Relaxed structures from a DFT study of S on C's site at the C core of the basal 90° Shockley partial in SiC (P63mc)

They can include metastable forms and reference structures, such as a clean host or a free molecule. Learned potentials proposed many of the starting structures, and made any amorphous part.

The defect in the dipole's cell (C447SSi448), relaxed in r2SCAN:
896
Lattice="19.5527 -20.1928 -1.5565 17.7566 20.1928 1.5522 0 0 12.3107" pbc="T T T"
Si 8.99 -2.38 -0.156
C 8.897 -5.499 -0.052
C 17.57 -17.965 -0.024
Si 19.358 -17.339 -0.022
C 19.449 -15.448 -0.02
Si 15.934 -14.795 -0.018
Si 21.236 -14.819 -0.021
C 15.969 -12.906 -0.015
C 21.28 -12.918 -0.018
Si 14.205 -12.277 -0.013
Si 19.509 -12.285 -0.017
Si 24.851 -12.308 -0.021
C 14.206 -10.405 -0.012
C 19.521 -10.395 -0.013
C 24.865 -10.397 -0.015
Si 12.432 -9.795 -0.013
Si 17.743 -9.765 -0.011
Si 23.084 -9.753 -0.014
Si 28.433 -9.763 -0.016
C 12.419 -7.925 -0.016
C 17.724 -7.874 -0.007
C 23.077 -7.844 -0.009
C 28.442 -7.833 -0.009
Si 8.889 -7.35 -0.029
Si 14.177 -7.286 -0.008
Si 19.492 -7.24 -0.007
Si 24.859 -7.198 -0.009
Si 30.234 -7.208 -0.018
C 14.141 -5.411 -0.003
C 19.442 -5.351 -0.004
C 24.831 -5.286 -0.003
C 30.26 -5.29 -0.023
Si 10.658 -4.891 -0.007
Si 5.402 -4.825 -0.037
Si 15.884 -4.75 -0.001
Si 21.205 -4.705 -0.006
Si 32.079 -4.691 -0.016
Si 26.619 -4.619 0.03
C 10.666 -3.062 0.011
C 5.47 -2.931 -0.044
C 15.79 -2.86 0.006
C 21.092 -2.81 -0.008
C 32.16 -2.785 -0.023
Si 14.007 -2.256 0.011
Si 3.756 -2.239 -0.023
Si 19.273 -2.197 0
Si 24.643 -2.115 0.013
Si 30.371 -2.109 -0.033
C 13.818 -0.37 0.025
C 19.064 -0.312 0.003
C 35.994 -0.304 -0.018
C 26.564 -2.685 0.09
Si 12.025 0.222 0.073
Si 27.167 0.538 0.369
Si 9.471 0.169 1.327
C 8.121 -3.009 1.418
Si 25.078 0.536 1.405
C 8.952 2.071 1.441
C 20.219 -17.977 1.52
Si 22.024 -17.355 1.523
C 22.112 -15.461 1.519
C 16.801 -15.432 1.519
Si 18.578 -14.805 1.518
Si 23.912 -14.842 1.516
C 13.324 -12.884 1.526
C 18.621 -12.911 1.521
C 23.95 -12.934 1.519
Si 16.854 -12.281 1.523
Si 22.175 -12.29 1.521
C 11.55 -10.413 1.528
C 16.861 -10.399 1.526
C 22.19 -10.392 1.525
C 27.539 -10.41 1.523
Si 9.774 -9.808 1.526
Si 15.085 -9.778 1.528
Si 20.408 -9.759 1.527
Si 25.761 -9.753 1.524
C 9.77 -7.945 1.516
C 15.067 -7.896 1.53
C 20.393 -7.861 1.531
C 25.763 -7.832 1.529
Si 11.539 -7.335 1.529
Si 16.827 -7.257 1.532
Si 22.169 -7.224 1.53
Si 27.549 -7.189 1.534
C 11.527 -5.483 1.533
C 6.269 -5.437 1.512
C 16.779 -5.373 1.538
C 22.122 -5.33 1.533
C 27.557 -5.269 1.546
Si 8.062 -4.871 1.48
Si 13.257 -4.794 1.537
Si 18.532 -4.726 1.536
Si 23.894 -4.675 1.534
Si 29.383 -4.657 1.53
C 2.886 -2.859 1.527
C 13.199 -2.908 1.549
C 18.421 -2.833 1.539
C 23.778 -2.781 1.537
C 29.452 -2.76 1.529
Si 6.386 -2.502 1.488
Si 11.433 -2.324 1.547
Si 16.619 -2.218 1.55
Si 21.942 -2.174 1.536
Si 33.111 -2.175 1.52
S 6.737 -0.361 1.463
C 1.319 -0.314 1.538
C 21.696 -0.292 1.534
C 33.351 -0.282 1.493
Si 3.111 0.315 1.539
Si 19.897 0.329 1.546
Si 35.148 0.337 1.514
Si 29.92 0.394 1.52
C 3.332 2.2 1.532
C 19.726 2.221 1.547
Si 10.746 2.74 1.532
Si 5.152 2.813 1.525
Si 21.468 2.866 1.542
Si 31.852 2.893 1.538
C 10.682 4.649 1.539
C 5.238 4.705 1.529
C 16.067 4.71 1.547
C 21.396 4.751 1.547
C 31.917 4.779 1.538
Si 7.053 5.302 1.515
Si 12.466 5.307 1.545
Si 17.837 5.354 1.545
Si 28.423 5.458 1.546
C 7.074 7.226 1.529
C 12.441 7.221 1.544
C 17.797 7.251 1.544
C 23.118 7.285 1.548
C 28.424 7.321 1.542
Si 10.652 7.849 1.54
Si 16.011 7.868 1.544
Si 21.341 7.889 1.545
Si 26.65 7.916 1.548
C 10.657 9.769 1.542
C 16.006 9.764 1.543
C 21.329 9.769 1.542
C 26.644 9.777 1.54
Si 14.228 10.4 1.543
Si 19.558 10.397 1.542
Si 24.869 10.386 1.54
C 14.251 12.307 1.544
C 19.571 12.288 1.54
C 24.869 12.256 1.534
Si 16.039 12.928 1.542
Si 21.346 12.898 1.537
C 16.094 14.824 1.542
C 21.384 14.782 1.534
Si 17.888 15.45 1.54
C 17.998 17.348 1.541
Si 16.247 17.994 1.541
Si 27.659 -2.094 1.605
C 11.256 -0.437 1.58
C 16.402 -0.333 1.566
Si 14.575 0.277 1.596
C 14.382 2.172 1.561
C 30.078 2.287 1.554
C 24.908 2.387 1.552
Si 16.153 2.818 1.553
Si 26.659 2.992 1.601
C 26.663 4.847 1.573
Si 23.146 5.406 1.552
C 28.152 -0.24 1.735
C 8.841 -0.574 2.83
C 8.899 -5.485 3.037
Si 8.926 -2.346 2.988
Si 24.684 -2.119 3.045
C 30.813 -0.25 3.01
C 24.411 -0.236 3.002
Si 32.555 0.36 3.045
Si 7.958 2.71 2.999
C 7.952 4.637 3.036
C 17.564 -17.963 3.055
Si 19.354 -17.336 3.056
C 19.445 -15.445 3.057
Si 15.944 -14.781 3.06
Si 21.233 -14.816 3.056
C 15.975 -12.898 3.063
C 21.278 -12.916 3.058
Si 14.207 -12.278 3.066
Si 19.507 -12.284 3.061
Si 24.854 -12.307 3.056
C 14.208 -10.407 3.068
C 19.52 -10.394 3.065
C 24.867 -10.397 3.062
Si 12.434 -9.799 3.067
Si 17.741 -9.766 3.067
Si 23.084 -9.753 3.064
Si 28.433 -9.761 3.064
C 12.424 -7.934 3.066
C 17.722 -7.875 3.071
C 23.078 -7.844 3.068
C 28.442 -7.832 3.073
Si 8.892 -7.342 3.053
Si 14.178 -7.287 3.07
Si 19.491 -7.24 3.07
Si 24.86 -7.198 3.068
Si 30.234 -7.208 3.074
C 14.143 -5.413 3.075
C 19.439 -5.352 3.075
C 24.833 -5.289 3.069
C 30.262 -5.291 3.081
Si 10.657 -4.858 3.064
Si 5.419 -4.816 3.066
Si 15.882 -4.748 3.078
Si 21.202 -4.707 3.072
Si 32.085 -4.699 3.069
Si 26.622 -4.621 3.075
C 10.652 -3.005 3.08
C 5.512 -2.917 3.062
C 15.784 -2.856 3.088
C 21.085 -2.815 3.074
C 32.179 -2.804 3.072
C 26.572 -2.689 3.077
Si 13.993 -2.251 3.101
Si 3.791 -2.237 3.064
Si 19.269 -2.199 3.079
Si 30.409 -2.113 3.065
C 3.976 -0.334 3.08
C 19.052 -0.315 3.078
C 35.987 -0.301 3.064
Si 0.484 0.325 3.079
Si 17.251 0.309 3.094
Si 22.555 0.361 3.052
C 11.656 2.105 3.105
C 6.054 2.171 3.063
C 17.071 2.203 3.089
C 22.354 2.248 3.084
C 32.703 2.254 3.069
C 27.522 2.377 3.146
Si 13.448 2.769 3.101
Si 18.825 2.843 3.084
Si 24.069 2.931 3.102
Si 34.476 2.872 3.067
Si 29.272 2.998 3.089
C 13.374 4.673 3.087
C 18.741 4.731 3.083
C 24.029 4.803 3.101
C 29.297 4.85 3.08
Si 9.759 5.274 3.074
Si 15.154 5.33 3.086
Si 20.499 5.375 3.084
Si 25.781 5.446 3.107
Si 31.066 5.436 3.077
C 9.756 7.205 3.079
C 15.12 7.236 3.084
C 20.463 7.265 3.083
C 25.769 7.312 3.091
Si 7.977 7.861 3.071
Si 13.331 7.857 3.084
Si 18.682 7.878 3.082
Si 23.994 7.906 3.086
Si 29.309 7.917 3.082
C 13.331 9.765 3.083
C 18.672 9.767 3.081
C 23.984 9.774 3.08
Si 11.552 10.416 3.081
Si 16.898 10.399 3.081
Si 22.213 10.395 3.08
C 11.568 12.341 3.083
C 16.919 12.298 3.081
C 22.222 12.279 3.076
Si 13.365 12.949 3.081
Si 18.7 12.92 3.079
Si 23.998 12.876 3.072
C 13.41 14.85 3.081
C 18.754 14.812 3.079
Si 20.538 15.432 3.076
Si 15.219 15.466 3.08
C 15.323 17.365 3.079
Si 18.9 17.982 3.082
C 13.715 -0.373 3.159
Si 11.808 0.194 3.215
Si 5.729 0.334 3.244
Si 27.871 0.564 3.44
Si 8.466 0.199 4.375
C 8.092 -3.006 4.533
Si 29.963 0.54 4.467
C 8.807 2.088 4.542
C 20.218 -17.974 4.59
Si 22.022 -17.349 4.594
C 22.11 -15.456 4.592
C 16.798 -15.433 4.598
Si 18.575 -14.805 4.597
Si 23.91 -14.835 4.592
C 13.322 -12.891 4.605
C 18.619 -12.91 4.6
C 23.949 -12.929 4.594
Si 16.854 -12.28 4.603
Si 22.174 -12.288 4.597
C 11.551 -10.414 4.606
C 16.86 -10.398 4.606
C 22.19 -10.39 4.602
C 27.538 -10.409 4.6
Si 9.775 -9.811 4.602
Si 15.085 -9.776 4.607
Si 20.408 -9.758 4.604
Si 25.761 -9.751 4.602
C 9.771 -7.95 4.591
C 15.066 -7.894 4.61
C 20.395 -7.858 4.608
C 25.761 -7.829 4.607
Si 11.538 -7.334 4.601
Si 16.827 -7.256 4.611
Si 22.171 -7.221 4.607
Si 27.544 -7.179 4.612
C 6.269 -5.453 4.595
C 11.525 -5.479 4.604
C 16.778 -5.373 4.616
C 22.128 -5.324 4.61
C 27.535 -5.245 4.624
Si 8.042 -4.863 4.572
Si 13.26 -4.804 4.617
Si 18.531 -4.726 4.615
Si 23.905 -4.668 4.607
Si 29.338 -4.606 4.606
C 2.896 -2.857 4.603
C 13.205 -2.925 4.636
C 18.42 -2.834 4.619
C 23.812 -2.766 4.6
C 29.335 -2.632 4.601
Si 6.419 -2.281 4.599
Si 16.62 -2.218 4.627
Si 21.953 -2.172 4.605
Si 33.122 -2.175 4.601
C 1.351 -0.314 4.621
C 16.416 -0.333 4.635
C 21.697 -0.292 4.582
C 33.351 -0.283 4.599
Si 19.895 0.328 4.607
Si 35.145 0.338 4.605
Si 25.118 0.387 4.6
C 3.358 2.197 4.619
C 14.399 2.176 4.636
C 19.721 2.221 4.621
C 24.956 2.286 4.633
C 30.135 2.39 4.617
Si 10.688 2.68 4.619
Si 5.19 2.812 4.631
Si 16.161 2.822 4.628
Si 21.462 2.866 4.62
Si 31.884 2.937 4.611
C 10.657 4.619 4.621
C 5.248 4.704 4.613
C 16.072 4.713 4.624
C 21.393 4.753 4.622
C 26.66 4.834 4.648
C 31.936 4.808 4.614
Si 7.064 5.297 4.594
Si 12.453 5.292 4.623
Si 17.839 5.356 4.623
Si 23.139 5.418 4.628
Si 28.423 5.447 4.629
C 7.078 7.224 4.607
C 12.435 7.214 4.621
C 17.799 7.252 4.621
C 23.114 7.293 4.624
C 28.425 7.315 4.623
Si 10.652 7.852 4.618
Si 16.013 7.868 4.621
Si 21.339 7.893 4.622
Si 26.651 7.915 4.627
C 10.657 9.771 4.619
C 16.007 9.765 4.62
C 21.329 9.772 4.618
C 26.644 9.775 4.618
Si 14.229 10.402 4.62
Si 19.558 10.399 4.619
Si 24.871 10.388 4.617
C 14.251 12.311 4.62
C 19.574 12.292 4.617
C 24.872 12.26 4.611
Si 16.04 12.93 4.619
Si 21.35 12.903 4.616
C 16.094 14.825 4.619
C 21.395 14.79 4.614
Si 17.889 15.452 4.618
C 17.999 17.351 4.62
Si 16.246 17.995 4.62
Si 11.436 -2.382 4.654
Si 27.379 -2.065 4.672
C 6.63 -0.381 4.673
Si 3.164 0.307 4.65
Si 14.603 0.281 4.655
Si 26.666 2.973 4.674
C 26.893 -0.233 4.798
C 11.045 -0.556 4.898
C 9.502 -0.553 5.666
Si 8.994 -2.384 6.021
C 17.566 -17.964 6.127
Si 19.353 -17.336 6.128
C 19.445 -15.444 6.133
Si 15.934 -14.795 6.138
Si 21.232 -14.814 6.131
C 15.969 -12.906 6.14
C 21.278 -12.914 6.135
Si 14.205 -12.277 6.142
Si 19.508 -12.283 6.138
Si 24.851 -12.302 6.132
C 14.206 -10.405 6.145
C 19.52 -10.393 6.142
C 24.865 -10.393 6.139
Si 12.432 -9.796 6.146
Si 17.742 -9.764 6.145
Si 23.083 -9.751 6.141
Si 28.433 -9.761 6.14
C 12.419 -7.926 6.147
C 17.723 -7.873 6.148
C 23.077 -7.842 6.146
C 28.442 -7.832 6.146
Si 8.89 -7.356 6.127
Si 19.492 -7.239 6.148
Si 24.859 -7.197 6.147
Si 30.234 -7.208 6.137
C 8.899 -5.51 6.107
C 30.259 -5.29 6.132
Si 5.417 -4.804 6.129
Si 21.205 -4.705 6.149
Si 32.078 -4.691 6.139
C 5.502 -2.914 6.119
C 21.092 -2.81 6.147
C 32.158 -2.785 6.131
Si 3.797 -2.232 6.148
Si 30.37 -2.109 6.121
C 24.235 -0.261 6.104
C 35.999 -0.303 6.134
C 30.633 -0.217 6.073
Si 0.484 0.326 6.147
Si 22.491 0.352 6.132
Si 32.484 0.371 6.115
C 32.69 2.256 6.147
Si 7.96 2.726 6.11
Si 34.47 2.87 6.147
C 7.955 4.649 6.136
Si 7.977 7.864 6.149
Si 14.176 -7.286 6.151
C 14.14 -5.411 6.16
C 19.441 -5.35 6.152
C 24.831 -5.285 6.152
Si 10.657 -4.896 6.152
Si 15.882 -4.749 6.158
Si 26.619 -4.618 6.185
C 10.669 -3.069 6.177
C 15.787 -2.859 6.169
C 26.564 -2.684 6.245
Si 14.003 -2.256 6.177
Si 19.272 -2.197 6.155
Si 24.643 -2.115 6.168
C 13.801 -0.369 6.204
C 4.051 -0.338 6.199
C 19.063 -0.312 6.158
Si 17.248 0.31 6.175
C 11.693 2.115 6.164
C 6.093 2.151 6.175
C 17.07 2.204 6.17
C 22.345 2.247 6.154
C 27.511 2.354 6.225
Si 13.467 2.789 6.166
Si 18.826 2.841 6.163
Si 24.064 2.935 6.155
Si 29.264 2.947 6.172
C 13.382 4.686 6.163
C 18.741 4.73 6.162
C 24.026 4.804 6.159
C 29.29 4.819 6.166
Si 9.76 5.282 6.153
Si 15.16 5.336 6.161
Si 20.5 5.374 6.162
Si 25.781 5.443 6.18
Si 31.06 5.424 6.156
C 9.758 7.21 6.156
C 15.123 7.239 6.16
C 20.463 7.264 6.161
C 25.769 7.311 6.168
Si 13.334 7.857 6.158
Si 18.683 7.879 6.16
Si 23.994 7.905 6.163
Si 29.31 7.918 6.16
C 13.333 9.764 6.158
C 18.673 9.768 6.158
C 23.985 9.773 6.157
Si 11.555 10.412 6.159
Si 16.898 10.399 6.159
Si 22.213 10.394 6.157
C 11.574 12.33 6.161
C 16.92 12.299 6.158
C 22.221 12.276 6.154
Si 13.368 12.946 6.161
Si 18.701 12.92 6.157
Si 23.998 12.87 6.152
C 13.416 14.846 6.162
C 18.756 14.813 6.155
Si 20.542 15.435 6.155
Si 15.222 15.465 6.159
C 15.329 17.363 6.159
Si 18.911 17.981 6.159
Si 12.004 0.218 6.266
Si 5.941 0.253 6.26
Si 27.167 0.538 6.525
Si 9.433 0.201 7.429
C 8.076 -3.034 7.548
Si 8.037 -4.88 7.625
C 33.346 -0.282 7.644
Si 25.078 0.536 7.56
C 8.968 2.097 7.598
C 20.21 -17.975 7.665
Si 22.013 -17.347 7.661
C 22.107 -15.454 7.668
C 16.801 -15.433 7.675
Si 18.577 -14.805 7.673
Si 23.906 -14.831 7.661
C 13.325 -12.885 7.682
C 18.621 -12.911 7.677
C 23.947 -12.926 7.67
Si 16.854 -12.281 7.679
Si 22.173 -12.287 7.675
C 11.55 -10.414 7.685
C 16.861 -10.399 7.682
C 22.189 -10.389 7.68
C 27.539 -10.409 7.679
Si 9.774 -9.809 7.683
Si 15.086 -9.778 7.684
Si 20.407 -9.758 7.682
Si 25.76 -9.752 7.679
C 9.769 -7.945 7.674
C 15.068 -7.896 7.687
C 20.393 -7.86 7.686
C 25.762 -7.831 7.684
Si 11.536 -7.33 7.69
Si 16.828 -7.257 7.689
Si 22.169 -7.224 7.685
Si 27.549 -7.188 7.689
C 6.26 -5.454 7.668
C 11.518 -5.471 7.701
C 16.78 -5.373 7.694
C 22.122 -5.33 7.688
C 27.557 -5.269 7.701
Si 13.251 -4.79 7.697
Si 18.533 -4.726 7.692
Si 23.894 -4.675 7.689
Si 29.383 -4.657 7.685
C 2.884 -2.868 7.675
C 13.181 -2.9 7.716
C 18.422 -2.833 7.696
C 23.779 -2.781 7.692
C 29.452 -2.76 7.684
Si 6.382 -2.356 7.672
Si 11.411 -2.314 7.71
Si 16.621 -2.217 7.707
Si 21.943 -2.174 7.691
Si 33.109 -2.175 7.673
C 1.326 -0.314 7.681
C 16.405 -0.331 7.724
C 21.698 -0.292 7.688
Si 3.132 0.309 7.687
Si 19.899 0.329 7.7
Si 35.141 0.337 7.661
Si 29.92 0.394 7.675
C 3.338 2.202 7.684
C 14.387 2.177 7.719
C 19.727 2.222 7.701
C 30.078 2.287 7.71
C 24.909 2.387 7.707
Si 5.169 2.81 7.681
Si 10.756 2.755 7.69
Si 16.156 2.821 7.709
Si 21.469 2.866 7.697
Si 31.851 2.893 7.693
C 5.239 4.708 7.682
C 10.688 4.66 7.696
C 16.069 4.713 7.703
C 21.396 4.752 7.701
C 26.663 4.847 7.728
C 31.917 4.779 7.694
Si 7.053 5.312 7.668
Si 12.47 5.314 7.701
Si 17.838 5.356 7.701
Si 23.146 5.406 7.707
Si 28.423 5.457 7.702
C 7.074 7.233 7.684
C 12.443 7.226 7.699
C 17.798 7.252 7.699
C 23.118 7.285 7.702
C 28.425 7.321 7.698
Si 10.654 7.852 7.696
Si 16.012 7.869 7.699
Si 21.342 7.889 7.699
Si 26.65 7.915 7.704
C 10.657 9.771 7.698
C 16.007 9.765 7.698
C 21.33 9.768 7.696
C 26.644 9.776 7.697
Si 14.229 10.4 7.699
Si 19.559 10.398 7.696
Si 24.869 10.384 7.695
C 14.251 12.308 7.699
C 19.574 12.29 7.695
C 24.869 12.253 7.69
Si 16.04 12.928 7.697
Si 21.35 12.903 7.693
C 16.095 14.824 7.697
C 21.395 14.787 7.689
Si 17.89 15.45 7.695
C 18.001 17.347 7.694
Si 16.25 17.994 7.694
Si 27.659 -2.094 7.761
C 11.186 -0.424 7.803
Si 14.583 0.283 7.755
Si 26.659 2.992 7.756
C 6.756 -0.519 7.887
C 28.151 -0.24 7.891
C 8.28 -0.529 8.668
Si 8.812 -2.358 9.088
Si 7.937 2.719 9.136
C 17.564 -17.965 9.21
Si 19.352 -17.338 9.208
C 19.445 -15.446 9.212
Si 15.945 -14.782 9.216
Si 21.232 -14.816 9.209
C 15.975 -12.898 9.219
C 21.279 -12.916 9.214
Si 14.207 -12.279 9.222
Si 19.508 -12.285 9.217
Si 24.852 -12.308 9.21
C 14.208 -10.407 9.223
C 19.52 -10.394 9.221
C 24.866 -10.397 9.217
Si 12.434 -9.798 9.223
Si 17.742 -9.766 9.222
Si 23.084 -9.753 9.219
Si 28.432 -9.762 9.22
C 12.423 -7.931 9.222
C 17.724 -7.875 9.226
C 23.078 -7.844 9.223
C 28.442 -7.832 9.229
Si 8.887 -7.34 9.208
Si 14.179 -7.286 9.225
Si 19.492 -7.241 9.226
Si 24.86 -7.199 9.224
Si 30.234 -7.208 9.23
C 8.882 -5.48 9.19
C 14.142 -5.41 9.23
C 19.441 -5.352 9.23
C 24.834 -5.289 9.225
C 30.261 -5.291 9.236
Si 5.409 -4.817 9.212
Si 10.625 -4.834 9.219
Si 15.882 -4.747 9.234
Si 21.204 -4.707 9.228
Si 32.085 -4.699 9.224
Si 26.622 -4.621 9.23
C 5.487 -2.937 9.213
C 10.579 -2.942 9.235
C 15.782 -2.855 9.243
C 21.087 -2.815 9.229
C 32.179 -2.804 9.226
C 26.572 -2.689 9.233
Si 3.774 -2.245 9.212
Si 19.272 -2.198 9.234
Si 24.684 -2.119 9.2
Si 30.409 -2.113 9.22
C 3.943 -0.344 9.225
C 19.057 -0.315 9.232
C 30.813 -0.251 9.165
C 35.971 -0.302 9.207
C 24.412 -0.236 9.157
Si 0.46 0.326 9.211
Si 5.744 0.251 9.237
Si 17.26 0.312 9.248
Si 22.556 0.361 9.207
Si 32.554 0.36 9.199
C 6.049 2.143 9.201
C 17.075 2.205 9.244
C 22.354 2.248 9.239
C 32.703 2.254 9.224
Si 18.827 2.844 9.239
Si 34.476 2.871 9.221
Si 29.272 2.998 9.245
C 7.947 4.643 9.188
C 13.377 4.681 9.243
C 18.742 4.732 9.239
C 29.297 4.85 9.236
Si 9.756 5.276 9.228
Si 15.157 5.334 9.242
Si 20.5 5.375 9.239
Si 31.067 5.435 9.233
C 9.755 7.207 9.234
C 15.122 7.239 9.239
C 20.463 7.265 9.238
C 25.769 7.312 9.247
Si 7.976 7.863 9.227
Si 13.332 7.858 9.24
Si 18.683 7.879 9.237
Si 23.994 7.905 9.241
Si 29.309 7.917 9.238
C 13.331 9.766 9.239
C 18.672 9.767 9.235
C 23.984 9.772 9.235
Si 11.552 10.416 9.237
Si 16.898 10.398 9.236
Si 22.212 10.392 9.234
C 11.568 12.341 9.239
C 16.919 12.298 9.236
C 22.219 12.273 9.231
Si 13.365 12.949 9.236
Si 18.7 12.918 9.234
Si 23.993 12.87 9.227
C 13.409 14.849 9.235
C 18.753 14.809 9.232
Si 20.538 15.429 9.228
Si 15.218 15.465 9.234
C 15.321 17.364 9.23
Si 18.904 17.981 9.231
Si 13.992 -2.248 9.257
C 13.722 -0.366 9.315
C 11.666 2.119 9.263
C 27.523 2.377 9.302
Si 13.457 2.781 9.258
Si 24.069 2.931 9.257
C 24.029 4.802 9.256
Si 25.781 5.445 9.262
Si 11.841 0.217 9.383
Si 27.871 0.564 9.596
Si 8.32 0.21 10.493
Si 29.964 0.539 10.623
C 20.215 -17.978 10.746
Si 22.016 -17.351 10.743
C 22.11 -15.459 10.747
Si 23.909 -14.838 10.743
C 23.949 -12.932 10.749
C 9.769 -7.945 10.746
C 6.259 -5.462 10.746
C 11.516 -5.463 10.748
Si 8.024 -4.862 10.724
C 8.051 -2.997 10.68
Si 6.364 -2.296 10.744
C 1.292 -0.316 10.749
C 21.698 -0.292 10.738
Si 3.072 0.312 10.738
C 8.78 2.074 10.674
Si 5.162 2.828 10.734
Si 7.057 5.294 10.746
C 16.799 -15.435 10.754
Si 18.578 -14.808 10.753
C 13.321 -12.891 10.76
C 18.621 -12.912 10.756
Si 16.855 -12.281 10.759
Si 22.174 -12.29 10.753
C 11.55 -10.414 10.76
C 16.861 -10.399 10.762
C 22.19 -10.391 10.758
C 27.538 -10.412 10.756
Si 9.775 -9.809 10.757
Si 15.086 -9.776 10.762
Si 20.409 -9.759 10.76
Si 25.76 -9.753 10.757
C 15.068 -7.895 10.764
C 20.395 -7.859 10.764
C 25.761 -7.83 10.763
Si 11.535 -7.326 10.751
Si 16.828 -7.257 10.765
Si 22.171 -7.221 10.763
Si 27.544 -7.18 10.768
C 16.78 -5.373 10.77
C 22.129 -5.325 10.766
C 27.535 -5.245 10.78
Si 13.256 -4.8 10.768
Si 18.533 -4.726 10.769
Si 23.906 -4.668 10.763
Si 29.338 -4.606 10.762
C 2.873 -2.868 10.751
C 13.191 -2.921 10.781
C 18.423 -2.834 10.773
C 23.813 -2.766 10.755
C 29.335 -2.632 10.757
Si 11.422 -2.364 10.802
Si 16.625 -2.217 10.779
Si 21.954 -2.172 10.761
Si 33.121 -2.176 10.756
Si 27.379 -2.065 10.827
C 6.53 -0.395 10.781
C 16.427 -0.331 10.785
C 33.35 -0.283 10.754
Si 14.622 0.286 10.805
Si 19.897 0.329 10.762
Si 35.144 0.337 10.759
Si 25.118 0.387 10.756
C 3.33 2.202 10.753
C 14.405 2.18 10.79
C 19.722 2.221 10.777
C 24.956 2.285 10.788
C 30.136 2.389 10.773
Si 10.683 2.677 10.773
Si 16.165 2.825 10.784
Si 21.462 2.866 10.775
Si 31.886 2.936 10.767
Si 26.666 2.973 10.83
C 10.649 4.614 10.774
C 5.237 4.714 10.751
C 16.073 4.715 10.78
C 21.393 4.753 10.778
C 26.66 4.833 10.804
C 31.937 4.807 10.769
Si 12.45 5.291 10.779
Si 17.841 5.357 10.778
Si 23.139 5.418 10.783
Si 28.423 5.446 10.785
C 7.077 7.222 10.762
C 12.433 7.213 10.776
C 17.8 7.253 10.777
C 23.114 7.293 10.78
C 28.424 7.314 10.778
Si 10.65 7.85 10.774
Si 16.013 7.869 10.777
Si 21.339 7.892 10.777
Si 26.651 7.914 10.783
C 10.656 9.77 10.775
C 16.007 9.765 10.775
C 21.328 9.77 10.774
C 26.644 9.774 10.774
Si 14.229 10.402 10.776
Si 19.557 10.397 10.774
Si 24.87 10.385 10.772
C 14.25 12.31 10.776
C 19.571 12.288 10.773
C 24.869 12.256 10.766
Si 16.038 12.929 10.774
Si 21.347 12.898 10.77
C 16.092 14.824 10.773
C 21.387 14.78 10.767
Si 17.886 15.449 10.769
C 17.992 17.347 10.767
Si 16.24 17.994 10.769
C 11.027 -0.536 11.013
C 26.893 -0.233 10.954
C 9.471 -0.557 11.72
C 30.635 -0.217 12.23
Si 5.61 0.347 12.152
C 3.882 -0.335 12.28
C 24.234 -0.261 12.26
Si 0.474 0.324 12.302
Si 17.25 0.31 12.33
Si 22.491 0.351 12.288
Si 32.487 0.37 12.273
C 11.691 2.116 12.311
C 6.023 2.18 12.284
C 17.071 2.203 12.326
C 22.345 2.247 12.31
C 32.692 2.255 12.304
Si 7.936 2.696 12.257
Si 13.466 2.79 12.32
Si 18.826 2.841 12.319
Si 24.064 2.935 12.311
Si 29.264 2.947 12.328
Si 34.473 2.868 12.304
C 7.944 4.629 12.288
C 13.381 4.685 12.317
C 18.741 4.73 12.318
C 24.026 4.804 12.315
C 29.29 4.819 12.322
Si 9.752 5.271 12.308
Si 15.159 5.336 12.317
Si 20.5 5.374 12.318
Si 25.78 5.443 12.336
Si 31.06 5.424 12.311
C 9.754 7.203 12.311
C 15.123 7.239 12.315
C 20.463 7.264 12.317
C 25.768 7.31 12.323
Si 7.976 7.86 12.305
Si 13.332 7.855 12.314
Si 18.682 7.878 12.316
Si 23.993 7.905 12.319
Si 29.309 7.918 12.315
C 13.333 9.762 12.314
C 18.672 9.766 12.314
C 23.984 9.773 12.313
Si 11.554 10.411 12.314
Si 16.897 10.398 12.314
Si 22.212 10.392 12.312
C 11.574 12.33 12.317
C 16.917 12.297 12.313
C 22.218 12.272 12.309
Si 13.368 12.946 12.317
Si 18.697 12.917 12.311
Si 23.994 12.865 12.305
C 13.416 14.846 12.318
C 18.748 14.809 12.31
Si 20.532 15.428 12.304
Si 15.221 15.464 12.314
C 15.329 17.363 12.313
Si 18.891 17.979 12.305
C 27.511 2.354 12.381
